Relaxed structures: P-1 HfZrO4(110) [baddeleyite (110)] on P42/nmc HgI2(001)

3 cells of HfZrO4(110) on 6 of HgI2(001), with [1-1-1] along [100]; the film is strained by +3.6% and −2.3% in the plane and −0.5% along its normal. The learned potential PET-MAD placed the film on the substrate, for up to three pairs of terminations. DFT then relaxed up to 6 Å on each side of the interface, with the rest of the substrate held and the rest of the film rigid, and the same atoms of each slab alone.

The interface (30 Hf, 24 Hg, 48 I, 120 O and 30 Zr atoms), relaxed in r2SCAN+rVV10:
252
Lattice="8.8052 0 0 0 13.2078 0 0 0 56" pbc="T T F"
I 2.215 -0.001 7.364
I 6.618 -0.001 7.364
I 2.215 4.402 7.364
I 6.618 4.402 7.364
I 2.215 8.805 7.364
I 6.618 8.805 7.364
Hg 0.015 4.395 9.135
Hg 4.417 4.395 9.135
Hg 0.015 8.798 9.135
Hg 4.417 8.798 9.135
Hg 0.015 13.2 9.135
Hg 4.417 13.2 9.135
I 0.012 2.199 10.9
I 4.414 2.199 10.9
I 0.012 6.602 10.9
I 4.414 6.602 10.9
I 0.012 11.005 10.9
I 4.414 11.005 10.9
I 2.201 0 13.547
I 6.604 0 13.547
I 2.201 4.403 13.547
I 6.604 4.403 13.547
I 2.201 8.805 13.547
I 6.604 8.805 13.547
Hg 2.201 2.201 15.317
Hg 6.604 2.201 15.317
Hg 2.201 6.604 15.317
Hg 6.604 6.604 15.317
Hg 2.201 11.006 15.317
Hg 6.604 11.006 15.317
I 0 2.201 17.087
I 4.403 2.201 17.087
I 0 6.604 17.087
I 4.403 6.604 17.087
I 0 11.006 17.087
I 4.403 11.006 17.087
I 2.201 0 19.833
I 6.604 0 19.833
I 2.201 4.403 19.833
I 6.604 4.403 19.833
I 2.201 8.805 19.833
I 6.604 8.805 19.833
Hg 0 0 21.603
Hg 4.403 0 21.603
Hg 0 4.403 21.603
Hg 4.403 4.403 21.603
Hg 0 8.805 21.603
Hg 4.403 8.805 21.603
I 0 2.201 23.373
I 4.403 2.201 23.373
I 0 6.604 23.373
I 4.403 6.604 23.373
I 0 11.006 23.373
I 4.403 11.006 23.373
I 2.455 4.204 25.956
I 6.726 4.184 26.079
I 1.568 8.649 26.204
I 5.955 8.593 26.319
I 6.939 13.04 26.368
I 2.617 13.105 26.434
Hg 0.712 5.332 27.564
Hg 3.171 10.057 27.778
Hg 8.576 1.216 27.912
Hg 5.32 5.561 27.869
Hg 7.747 9.486 28.083
Hg 4.321 0.818 28.306
I 8.053 6.504 29.446
I 3.439 6.57 29.484
I 1.345 2.441 29.631
I 4.612 11.148 29.706
I 0.278 11.161 29.684
I 5.848 2.493 29.761
O 1.151 5.562 32.139
O 4.031 1.131 32.165
O 2.466 3.423 32.205
O 7.252 4.261 32.23
O 8.294 7.815 32.218
O 6.966 9.947 32.16
O 5.386 12.226 32.217
O 4.289 8.638 32.293
O 1.349 13.044 32.257
Zr 6.202 0.903 32.483
O 8.124 1.802 32.512
Zr 3.295 5.304 32.463
O 5.236 6.197 32.487
Zr 0.323 9.697 32.478
O 2.254 10.599 32.512
Hf 0.354 3.626 32.614
Hf 3.264 12.433 32.648
Hf 6.207 8.04 32.682
O 4.477 4.024 33.552
O 1.514 8.427 33.566
O 7.391 12.834 33.57
Hf 3.408 2.291 33.765
Zr 6.331 4.912 33.845
Hf 0.483 6.685 33.759
Hf 6.343 11.097 33.774
Zr 0.437 0.514 33.861
Zr 3.362 9.32 33.872
O 5.525 1.634 34.136
O 2.614 6.037 34.126
O 8.458 10.439 34.134
O 1.247 2.458 34.192
O 7.119 6.853 34.225
O 4.177 11.266 34.208
O 2.763 0.279 34.332
O 8.652 4.673 34.308
O 5.715 9.093 34.356
O 7.977 1.493 35.745
O 6.597 3.743 35.665
O 5.04 5.891 35.748
O 3.65 8.141 35.673
O 2.104 10.298 35.747
O 0.717 12.545 35.67
O 3.825 2.519 35.821
O 0.887 6.909 35.819
O 6.759 11.323 35.826
Zr 0.073 3.398 35.985
Zr 5.942 7.792 35.998
Zr 3.006 12.203 35.992
Hf 2.943 6.121 36.148
Hf 5.879 1.722 36.154
Hf 0.006 10.525 36.153
O 4.783 0.027 36.408
O 1.848 4.425 36.404
O 7.719 8.83 36.413
O 1.259 2.068 37.126
O 7.129 6.471 37.126
O 4.194 10.873 37.126
Hf 0.153 0.393 37.443
Hf 6.023 4.796 37.443
Hf 3.088 9.199 37.443
Zr 3.01 3.079 37.601
Zr 0.075 7.482 37.601
Zr 5.945 11.884 37.601
O 8.058 3.974 37.73
O 5.123 8.376 37.73
O 2.188 12.779 37.73
O 6.836 0.622 37.823
O 3.901 5.025 37.823
O 0.966 9.427 37.823
O 5.316 2.786 37.883
O 2.381 7.189 37.883
O 8.251 11.591 37.883
O 3.315 1.811 39.284
O 1.801 3.977 39.342
O 0.38 6.214 39.284
O 7.671 8.38 39.342
O 6.25 10.617 39.284
O 4.736 12.782 39.342
O 0.578 0.62 39.436
O 6.448 5.022 39.436
O 3.513 9.425 39.436
Zr 5.624 1.517 39.564
Zr 2.689 5.92 39.564
Zr 8.559 10.322 39.564
Hf 8.48 4.203 39.723
Hf 5.545 8.605 39.723
Hf 2.61 13.008 39.723
O 7.377 2.526 40.04
O 4.442 6.929 40.04
O 1.507 11.332 40.04
O 6.806 0.167 40.733
O 3.87 4.569 40.733
O 0.935 8.972 40.733
Hf 2.765 2.895 41.05
Hf 8.635 7.297 41.05
Hf 5.7 11.7 41.05
Zr 8.557 1.178 41.208
Zr 5.622 5.58 41.208
Zr 2.687 9.983 41.208
O 4.8 2.072 41.337
O 1.865 6.475 41.337
O 7.735 10.877 41.337
O 0.643 3.123 41.429
O 6.513 7.526 41.429
O 3.578 11.928 41.429
O 2.058 0.885 41.49
O 7.928 5.287 41.49
O 4.993 9.69 41.49
O 7.347 2.076 42.948
O 5.926 4.312 42.891
O 4.412 6.478 42.948
O 2.991 8.715 42.891
O 1.477 10.881 42.948
O 0.056 13.118 42.891
O 3.189 3.121 43.043
O 0.254 7.523 43.043
O 6.125 11.926 43.043
Zr 8.235 4.018 43.171
Zr 5.3 8.421 43.171
Zr 2.365 12.824 43.171
Hf 5.222 2.301 43.33
Hf 2.287 6.704 43.33
Hf 8.157 11.106 43.33
O 4.118 0.625 43.647
O 1.183 5.027 43.647
O 7.053 9.43 43.647
O 0.575 2.685 44.381
O 6.445 7.088 44.381
O 3.51 11.49 44.381
Hf 8.302 0.973 44.612
Hf 5.367 5.376 44.612
Hf 2.432 9.778 44.612
Zr 2.369 3.706 44.777
Zr 8.239 8.108 44.777
Zr 5.304 12.511 44.777
O 1.555 0.21 44.948
O 7.425 4.613 44.948
O 4.49 9.015 44.948
O 6.21 1.194 45.014
O 3.275 5.597 45.014
O 0.34 9.999 45.014
O 4.655 3.351 45.108
O 1.72 7.753 45.108
O 7.59 12.156 45.108
O 2.57 2.433 46.456
O 8.44 6.835 46.456
O 5.505 11.238 46.456
O 4.144 0.275 46.584
O 8.634 1.038 46.644
O 1.208 4.677 46.584
O 5.699 5.441 46.644
O 7.079 9.08 46.584
O 2.764 9.843 46.644
Zr 4.931 2.205 46.933
Zr 1.996 6.608 46.933
Zr 7.866 11.01 46.933
Hf 1.969 0.421 47.014
Hf 7.839 4.824 47.014
Hf 4.904 9.226 47.014
O 6.807 3.065 47.173
O 3.872 7.467 47.173
O 0.937 11.87 47.173
Hf 2.091 3.49 48.137
Hf 7.961 7.892 48.137
Hf 5.026 12.295 48.137
Zr 7.979 1.812 48.276
Zr 5.044 6.215 48.276
Zr 2.109 10.617 48.276
O 6.037 0.93 48.354
O 3.102 5.333 48.354
O 0.167 9.735 48.354
O 4.015 2.896 48.508
O 1.08 7.298 48.508
O 6.95 11.701 48.508
O 1.296 1.546 48.631
O 8.804 3.683 48.564
O 7.166 5.949 48.631
O 5.869 8.086 48.564
O 4.231 10.352 48.631
O 2.934 12.488 48.564

The strained slab of P-1 HfZrO4(110) [baddeleyite (110)] alone (30 Hf, 120 O and 30 Zr atoms), relaxed in r2SCAN+rVV10:
180
Lattice="8.8052 0 0 0 13.2078 0 0 0 30.24" pbc="T T F"
O 4.096 1.154 6.88
O 2.458 3.415 6.949
O 1.161 5.557 6.88
O 8.328 7.817 6.949
O 7.031 9.959 6.88
O 5.393 12.22 6.949
O 7.244 4.22 7.015
O 4.309 8.623 7.015
O 1.374 13.025 7.015
Zr 6.22 0.891 7.232
O 8.154 1.78 7.173
Zr 3.285 5.293 7.232
O 5.219 6.183 7.173
Zr 0.35 9.696 7.232
O 2.284 10.585 7.173
Hf 0.363 3.623 7.375
Hf 6.233 8.026 7.375
Hf 3.298 12.429 7.375
O 4.451 4.044 8.337
O 1.516 8.447 8.337
O 7.386 12.849 8.337
Hf 3.419 2.286 8.492
Hf 0.484 6.689 8.492
Hf 6.354 11.091 8.492
Zr 0.453 0.506 8.588
Zr 6.324 4.908 8.588
Zr 3.388 9.311 8.587
O 5.551 1.657 8.869
O 1.245 2.443 8.933
O 2.616 6.059 8.869
O 7.115 6.845 8.933
O 8.486 10.462 8.869
O 4.18 11.248 8.933
O 2.809 0.279 9.057
O 8.679 4.682 9.057
O 5.745 9.084 9.057
O 6.606 3.752 10.402
O 3.671 8.154 10.402
O 0.736 12.557 10.402
O 7.984 1.503 10.487
O 5.049 5.906 10.487
O 2.114 10.309 10.487
O 3.83 2.508 10.558
O 0.895 6.911 10.558
O 6.765 11.313 10.558
Zr 0.084 3.402 10.728
Zr 5.954 7.804 10.728
Zr 3.019 12.207 10.728
Hf 5.888 1.728 10.893
Hf 2.953 6.13 10.893
Hf 0.018 10.533 10.893
O 4.801 0.027 11.135
O 1.866 4.43 11.135
O 7.736 8.832 11.135
O 1.27 2.077 11.861
O 7.14 6.479 11.861
O 4.205 10.882 11.861
Hf 0.164 0.402 12.178
Hf 6.034 4.805 12.178
Hf 3.099 9.207 12.178
Zr 3.021 3.088 12.336
Zr 0.086 7.49 12.336
Zr 5.956 11.893 12.336
O 8.069 3.982 12.466
O 5.134 8.385 12.466
O 2.199 12.787 12.466
O 6.848 0.631 12.558
O 5.327 2.795 12.619
O 3.912 5.033 12.558
O 2.392 7.198 12.619
O 0.977 9.436 12.558
O 8.262 11.6 12.619
O 3.326 1.82 14.019
O 0.391 6.223 14.019
O 6.261 10.625 14.019
O 1.812 3.986 14.077
O 7.682 8.389 14.077
O 4.747 12.791 14.077
O 0.589 0.628 14.171
O 6.459 5.031 14.171
O 3.524 9.433 14.171
Zr 5.635 1.526 14.3
Zr 2.7 5.928 14.3
Zr 8.57 10.331 14.3
Hf 8.492 4.211 14.459
Hf 5.557 8.614 14.459
Hf 2.622 13.016 14.459
O 7.388 2.535 14.775
O 4.453 6.938 14.775
O 1.518 11.34 14.775
O 6.817 0.175 15.468
O 3.882 4.578 15.468
O 0.947 8.98 15.468
Hf 2.776 2.903 15.785
Hf 8.646 7.306 15.785
Hf 5.711 11.708 15.785
Zr 8.568 1.186 15.943
Zr 5.633 5.589 15.943
Zr 2.698 9.991 15.943
O 4.811 2.081 16.073
O 1.876 6.483 16.073
O 7.746 10.886 16.073
O 2.069 0.893 16.225
O 0.654 3.132 16.165
O 7.939 5.296 16.225
O 6.524 7.534 16.165
O 5.004 9.699 16.225
O 3.589 11.937 16.165
O 5.937 4.321 17.626
O 3.002 8.724 17.626
O 0.067 13.126 17.626
O 7.358 2.084 17.684
O 4.423 6.487 17.684
O 1.488 10.89 17.684
O 3.2 3.129 17.778
O 0.266 7.532 17.778
O 6.136 11.934 17.778
Zr 8.246 4.027 17.906
Zr 5.311 8.43 17.906
Zr 2.376 12.832 17.906
Hf 5.233 2.31 18.065
Hf 2.298 6.712 18.065
Hf 8.168 11.115 18.065
O 4.129 0.633 18.382
O 1.194 5.036 18.382
O 7.064 9.439 18.382
O 0.586 2.694 19.116
O 6.456 7.096 19.116
O 3.521 11.499 19.116
Hf 8.313 0.982 19.348
Hf 5.378 5.384 19.348
Hf 2.443 9.787 19.348
Zr 2.38 3.714 19.512
Zr 8.25 8.117 19.512
Zr 5.315 12.519 19.512
O 1.566 0.219 19.683
O 6.221 1.203 19.749
O 7.436 4.621 19.683
O 3.286 5.606 19.749
O 4.501 9.024 19.683
O 0.351 10.008 19.749
O 4.666 3.36 19.843
O 1.731 7.762 19.843
O 7.601 12.165 19.843
O 2.581 2.441 21.191
O 8.451 6.844 21.191
O 5.516 11.247 21.191
O 4.155 0.283 21.319
O 1.219 4.686 21.319
O 7.09 9.088 21.319
O 8.646 1.047 21.379
O 5.711 5.449 21.379
O 2.776 9.852 21.379
Hf 1.98 0.43 21.749
Zr 4.942 2.214 21.668
Hf 7.85 4.833 21.749
Zr 2.007 6.616 21.668
Hf 4.915 9.235 21.749
Zr 7.877 11.019 21.668
O 6.818 3.073 21.908
O 3.883 7.476 21.908
O 0.948 11.879 21.908
Hf 2.102 3.498 22.873
Hf 7.972 7.901 22.873
Hf 5.037 12.304 22.873
Zr 7.99 1.821 23.011
Zr 5.055 6.223 23.011
Zr 2.12 10.626 23.011
O 6.048 0.939 23.09
O 3.113 5.341 23.09
O 0.178 9.744 23.09
O 4.026 2.904 23.244
O 1.091 7.307 23.244
O 6.961 11.709 23.244
O 0.01 3.692 23.299
O 5.88 8.094 23.299
O 2.945 12.497 23.299
O 1.307 1.555 23.367
O 7.177 5.958 23.367
O 4.242 10.36 23.367
